Relaxed point defects in Bi3AsTe6 (R3m)

Each is one defect in a periodic cell, named by the atoms that it adds and removes. Nearby atoms may have rearranged, and its site needn't be the most stable one. Unless it was free, the lattice is the bulk crystal's, which may come from another functional.

One interstitial Cd atom (As7Bi21CdTe42, charge +2), relaxed in r2SCAN+rVV10:
71
Lattice="-8.6086 -7.4553 0 2.1521 -11.1829 0 0 -2.4851 20.7095" pbc="T T T"
Te -6.464 -13.687 1.737
Te -2.208 -13.631 1.693
Te -4.324 -9.948 1.726
Te -0.01 -9.923 1.742
Te -2.179 -6.252 1.688
Te -6.494 -6.212 1.745
Te 0.01 -2.469 1.68
Cd -2.172 -3.718 3.254
Te -6.432 -8.683 4.847
Te -2.154 -8.719 4.846
Te -6.452 -16.144 4.874
Te -4.323 -12.408 4.851
Te 0.023 -12.4 4.927
Te -4.319 -4.962 4.93
Te 0.009 -4.985 4.916
Bi -2.206 -11.177 6.641
Bi -6.44 -11.123 6.64
Bi -4.277 -7.493 6.64
Bi -6.38 -18.6 6.654
Bi -4.36 -14.838 6.662
Bi -0.03 -7.515 6.65
Bi -2.153 -3.715 6.839
Te -4.294 -17.389 8.716
Te -6.48 -13.654 8.707
Te -2.172 -13.657 8.732
Te -4.311 -9.935 8.694
Te -0.008 -9.946 8.714
Te -2.159 -6.224 8.731
Te 0.004 -2.471 8.743
Bi -6.456 -16.159 10.76
Bi -2.155 -16.155 10.813
Bi -4.339 -12.439 10.83
Bi -0.008 -12.429 10.816
Bi -6.456 -8.681 10.829
Bi -2.139 -8.721 10.823
Bi -0.013 -4.971 10.818
Te -6.472 -18.625 12.559
Te -4.324 -14.91 12.56
Te -6.484 -11.179 12.576
Te -2.177 -11.183 12.574
Te -0.003 -7.468 12.557
Te -4.315 -7.448 12.576
Te -2.171 -3.721 12.58
Te -4.286 -17.402 15.344
Te -2.128 -6.227 15.338
Te -6.438 -13.684 15.354
Te -2.144 -13.66 15.358
Te -4.31 -9.959 15.357
Te 0.002 -9.95 15.352
Te 0.012 -2.497 15.351
As -2.1 -16.189 16.795
As -6.334 -16.138 16.765
As -4.281 -12.434 16.826
As -0.054 -12.368 16.783
As -6.449 -8.8 16.775
As -2.121 -8.698 16.801
As 0.024 -4.976 16.802
Te -6.465 -18.631 18.597
Te -4.312 -14.912 18.561
Te -0.013 -14.914 18.56
Te -6.475 -11.181 18.557
Te -2.167 -11.178 18.555
Te -4.315 -7.459 18.55
Te -0.017 -7.454 18.558
Bi -2.149 -6.232 20.42
Bi -4.319 -17.456 20.624
Bi -6.407 -13.748 20.641
Bi -2.109 -13.616 20.641
Bi 2.129 -13.629 20.624
Bi 0.059 -9.956 20.62
Bi -4.375 -9.968 20.66

One interstitial Cd atom (As7Bi21CdTe42), relaxed in r2SCAN+rVV10:
71
Lattice="-8.6086 -7.4553 0 2.1521 -11.1829 0 0 -2.4851 20.7095" pbc="T T T"
Bi -4.279 -14.941 0.137
Bi -2.105 -11.208 0.13
Bi 0.034 -7.49 0.057
Bi -2.11 -3.792 0.105
Bi -8.566 -7.473 0.234
Bi -6.454 -11.2 0.257
Bi -4.3 -7.516 0.278
Te -6.462 -13.709 1.917
Te -2.148 -13.689 1.884
Te -0.02 -9.928 1.912
Te -2.115 -6.235 1.913
Te -4.294 -10.017 1.987
Te -6.429 -6.188 1.987
Te -0.042 -2.476 1.967
Te -6.468 -16.13 4.804
Te -4.317 -12.423 4.825
Te -0.025 -12.389 4.801
Te -6.455 -8.677 4.801
Te -2.168 -8.671 4.806
Te -4.295 -4.935 4.805
Te -0.01 -4.936 4.806
Bi -6.471 -18.607 6.552
Bi -4.324 -14.887 6.583
Bi -6.477 -11.15 6.565
Bi -2.178 -11.15 6.567
Bi -4.324 -7.406 6.566
Bi -0.026 -7.417 6.559
Bi -2.179 -3.684 6.569
Te -4.317 -17.389 8.632
Te -6.482 -13.642 8.627
Te -2.203 -13.649 8.628
Te -4.328 -9.899 8.641
Te -0.016 -9.909 8.616
Te -2.173 -6.154 8.622
Te -0.023 -2.458 8.64
Bi -6.481 -16.136 10.685
Bi -2.181 -16.133 10.733
Bi -4.345 -12.387 10.712
Bi -0.047 -12.401 10.674
Bi -6.496 -8.685 10.718
Bi -2.172 -8.657 10.672
Bi -0.02 -4.945 10.726
Te -6.551 -18.633 12.442
Te -2.197 -11.088 12.427
Te -4.351 -14.874 12.485
Te -6.496 -11.153 12.499
Te 0.008 -7.458 12.457
Te -4.339 -7.446 12.488
Te -2.179 -3.68 12.491
Te -4.575 -17.579 15.315
As -2.142 -16.147 15.317
Te -2.148 -13.303 15.343
Te -1.803 -6.405 15.346
Te -6.386 -13.678 15.49
Te -4.314 -9.952 15.502
Te -0.003 -9.992 15.517
Te 0.042 -2.566 15.506
As -4.304 -12.371 16.924
As 0.159 -5.023 16.929
As -6.398 -16.286 16.962
As -0.042 -12.362 17.039
As -6.463 -8.891 16.952
As -1.995 -8.703 16.998
Cd -2.139 -16.188 17.874
Te -6.446 -18.633 18.734
Te 0.015 -7.477 18.749
Te -4.445 -14.861 18.792
Te 0.138 -14.845 18.833
Te -6.443 -11.19 18.762
Te -2.139 -11.207 18.75
Te -4.263 -7.641 18.838

One interstitial Cd atom (As7Bi21CdTe42, charge +1, atomic moments summing to 0.6 μB), relaxed in r2SCAN+rVV10:
71
Lattice="-8.6086 -7.4553 0 2.1521 -11.1829 0 0 -2.4851 20.7095" pbc="T T T"
Bi -4.282 -14.935 0.138
Bi -2.12 -11.198 0.126
Bi 0.019 -7.483 0.052
Bi -2.121 -3.773 0.106
Bi -6.429 -18.642 0.26
Bi -6.461 -11.203 0.264
Bi -4.298 -7.504 0.266
Te -6.471 -13.706 1.91
Te -2.153 -13.674 1.87
Te -0.03 -9.926 1.908
Te -2.133 -6.228 1.902
Te -4.304 -9.999 1.979
Te -6.43 -6.185 1.981
Te -0.045 -2.481 1.963
Te -6.455 -16.138 4.82
Te -4.308 -12.424 4.838
Te -0.011 -12.401 4.821
Te -6.451 -8.679 4.817
Te -2.158 -8.677 4.822
Te -0.003 -4.957 4.819
Te -4.292 -4.937 4.824
Bi -6.462 -18.614 6.569
Bi -4.314 -14.887 6.595
Bi -6.469 -11.158 6.575
Bi -2.169 -11.155 6.579
Bi -4.315 -7.418 6.575
Bi -0.014 -7.434 6.571
Bi -2.163 -3.697 6.573
Te -2.182 -13.656 8.647
Te -6.473 -13.648 8.639
Te -4.32 -9.91 8.646
Te -0.01 -9.926 8.629
Te -2.165 -6.179 8.645
Te -4.311 -17.381 8.654
Te -0.02 -2.468 8.657
Bi -6.481 -16.149 10.696
Bi -2.169 -16.143 10.734
Bi -4.338 -12.398 10.717
Bi -0.038 -12.408 10.704
Bi -6.486 -8.698 10.717
Bi -2.159 -8.667 10.695
Bi -0.005 -4.949 10.725
Te -6.515 -18.631 12.475
Te -4.359 -14.879 12.471
Te -6.485 -11.164 12.499
Te -2.192 -11.127 12.47
Te -4.329 -7.471 12.481
Te -0.005 -7.452 12.482
Te -2.149 -3.687 12.485
As -2.176 -16.135 15.147
Te -4.579 -17.546 15.324
Te -2.158 -13.333 15.325
Te -1.861 -6.371 15.341
Te -6.424 -13.667 15.483
Te -4.312 -9.971 15.49
Te 0.011 -9.967 15.506
Te 0.047 -2.544 15.498
As -4.338 -12.386 16.931
As 0.151 -4.984 16.938
As -6.444 -16.223 16.997
As 0.011 -12.342 17.034
As -6.44 -8.906 16.96
As -2.023 -8.729 17.001
Cd -2.134 -16.174 17.763
Te -6.461 -18.631 18.722
Te -6.449 -11.196 18.722
Te -2.148 -11.189 18.725
Te 0.007 -7.474 18.736
Te -4.433 -14.867 18.785
Te 0.117 -14.84 18.821
Te -4.269 -7.61 18.819
